Relaxed structures: PtSeS on GaGeTe

In the stack, the two sheets are strained by up to about 3% to share a cell.

The stack (Ga6Ge6Pt4S4Se4Te6), relaxed in r2SCAN+rVV10:
30
Lattice="7.1137 0 0 3.5569 6.1607 0 0 0 28.3486" pbc="T T F"
Te 2.37 0.001 7.019
Te 5.929 2.052 7.02
Te 2.373 4.109 7.02
Ga 4.736 0 8.26
Ga 1.189 2.06 8.26
Ga 4.747 4.102 8.26
Ge 4.744 0.001 10.69
Ge 1.186 2.052 10.691
Ge 4.742 4.108 10.69
Ge 0 0 11.48
Ge 3.558 2.054 11.475
Ge 7.114 4.107 11.477
Ga 7.112 0.001 13.92
Ga 3.559 2.055 13.906
Ga 7.114 4.106 13.915
Te 2.377 0.011 15.146
Te 5.921 2.054 15.159
Te 2.375 4.097 15.155
S 3.863 2.223 18.739
S 7.432 2.226 18.744
S 9.199 5.312 18.747
S 5.642 5.292 18.751
Pt 0.31 0.17 19.993
Pt 3.864 0.17 19.993
Pt 5.645 3.246 19.994
Pt 2.089 3.252 19.992
Se 2.086 1.201 21.378
Se 5.644 1.191 21.379
Se 3.87 4.278 21.377
Se 7.422 4.277 21.377
